Relaxed surfaces of La4Ni3O10 (Cmce)

Miller indices refer to the conventional cell with roughly a = 5.4 Å, b = 28.0 Å, c = 5.5 Å. A slab's termination, or an adsorbate's site, needn't be the most stable one. Unless it was free, the lattice is the bulk crystal's, which may come from another functional.

A (010) slab with N added as an adsorbate (La8NNi6O20, net moment 2 μB), relaxed in RPBE with the first 24 atoms held:
35
Lattice="5.4334 0 0 0 5.5541 0 0 0 28.2978" pbc="T T F"
O 2.826 3.117 6.66
O 0.11 5.209 6.66
La 5.204 2.887 7.074
La 2.488 5.44 7.074
O 3.848 1.151 8.516
O 1.132 1.621 8.516
Ni 0 0.027 8.839
Ni 2.716 2.746 8.839
O 4.331 3.912 9.067
O 1.614 4.414 9.067
O 5.383 0.379 10.843
O 2.666 2.394 10.843
La 0.201 2.794 10.92
La 2.918 5.533 10.92
O 4.289 3.95 12.577
O 1.572 4.376 12.577
Ni 2.716 2.775 12.879
Ni 0 5.552 12.879
O 3.861 1.173 13.181
O 1.144 1.599 13.181
La 2.515 0.017 14.838
La 5.231 2.756 14.838
O 2.766 3.156 14.915
O 0.05 5.171 14.915
O 1.137 1.616 16.629
O 3.795 1.149 16.88
Ni 0.003 5.483 16.926
Ni 2.685 2.759 16.963
O 1.588 4.317 17.073
O 4.217 3.906 17.253
La 0.079 2.552 18.64
La 2.726 5.51 18.705
O 0.235 0.169 18.986
N 2.463 2.689 19.088
O 3.426 2.169 19.897

A (010) slab with O added as an adsorbate (La8Ni6O21, net moment 2.8 μB), relaxed in RPBE with the first 24 atoms held:
35
Lattice="5.4334 0 0 0 5.5541 0 0 0 28.2978" pbc="T T F"
O 2.826 3.117 6.66
O 0.11 5.209 6.66
La 5.204 2.887 7.074
La 2.488 5.44 7.074
O 3.848 1.151 8.516
O 1.132 1.621 8.516
Ni 0 0.027 8.839
Ni 2.716 2.746 8.839
O 4.331 3.912 9.067
O 1.614 4.414 9.067
O 5.383 0.379 10.843
O 2.666 2.394 10.843
La 0.201 2.794 10.92
La 2.918 5.533 10.92
O 4.289 3.95 12.577
O 1.572 4.376 12.577
Ni 2.716 2.775 12.879
Ni 0 5.552 12.879
O 3.861 1.173 13.181
O 1.144 1.599 13.181
La 2.515 0.017 14.838
La 5.231 2.756 14.838
O 2.766 3.156 14.915
O 0.05 5.171 14.915
O 3.77 1.132 16.689
O 1.104 1.657 16.71
Ni 2.709 2.772 16.87
Ni 5.414 5.525 16.929
O 1.576 4.32 17.239
O 4.251 3.896 17.267
La 0.213 2.679 18.738
La 2.911 5.498 18.744
O 5.302 0.32 19.001
O 2.761 2.4 19.251
O 2.134 3.475 20.068

A (010) slab with O added as an adsorbate (La8Ni6O21), relaxed in RPBE with the first 24 atoms held:
35
Lattice="5.4334 0 0 0 5.5541 0 0 0 28.2978" pbc="T T F"
O 2.826 3.117 6.66
O 0.11 5.209 6.66
La 5.204 2.887 7.074
La 2.488 5.44 7.074
O 3.848 1.151 8.516
O 1.132 1.621 8.516
Ni 0 0.027 8.839
Ni 2.716 2.746 8.839
O 4.331 3.912 9.067
O 1.614 4.414 9.067
O 5.383 0.379 10.843
O 2.666 2.394 10.843
La 0.201 2.794 10.92
La 2.918 5.533 10.92
O 4.289 3.95 12.577
O 1.572 4.376 12.577
Ni 2.716 2.775 12.879
Ni 0 5.552 12.879
O 3.861 1.173 13.181
O 1.144 1.599 13.181
La 2.515 0.017 14.838
La 5.231 2.756 14.838
O 2.766 3.156 14.915
O 0.05 5.171 14.915
O 3.892 1.209 16.452
O 1.158 1.588 16.55
Ni 2.745 2.739 16.843
Ni 5.405 0.035 16.858
O 1.54 4.345 17.122
O 4.254 3.994 17.192
O 5.349 0.388 18.738
O 2.742 2.353 18.713
La 0.286 2.869 18.799
La 2.793 5.49 18.806
O 1.499 4.215 20.187

A (010) slab with Cl added as an adsorbate (ClLa8Ni6O20, net moment 0.7 μB), relaxed in RPBE with the first 24 atoms held:
35
Lattice="5.4334 0 0 0 5.5541 0 0 0 28.2978" pbc="T T F"
O 2.826 3.117 6.66
O 0.11 5.209 6.66
La 5.204 2.887 7.074
La 2.488 5.44 7.074
O 3.848 1.151 8.516
O 1.132 1.621 8.516
Ni 0 0.027 8.839
Ni 2.716 2.746 8.839
O 4.331 3.912 9.067
O 1.614 4.414 9.067
O 5.383 0.379 10.843
O 2.666 2.394 10.843
La 0.201 2.794 10.92
La 2.918 5.533 10.92
O 4.289 3.95 12.577
O 1.572 4.376 12.577
Ni 2.716 2.775 12.879
Ni 0 5.552 12.879
O 3.861 1.173 13.181
O 1.144 1.599 13.181
La 2.515 0.017 14.838
La 5.231 2.756 14.838
O 2.766 3.156 14.915
O 0.05 5.171 14.915
O 3.851 1.165 16.509
O 1.128 1.625 16.587
Ni 5.42 0.019 16.848
Ni 2.742 2.759 16.842
O 4.294 3.964 17.192
O 1.57 4.369 17.189
La 2.915 0.019 18.746
O 5.326 0.417 18.749
O 2.725 2.363 18.732
La 0.273 2.767 18.738
Cl 1.519 4.27 20.976
